Relaxed crystal structures

CsFeO2 (P41212), relaxed in r2SCAN+U:
{"group": "P4_12_12", "cell": {"a": 5.999, "c": 8.355}, "sites": [["Fe", "4a", 0.276, 0.276, 0], ["Cs", "4a", 0.724, 0.724, 0], ["O", "8b", 0.2479, 0.0593, 0.1589]]}
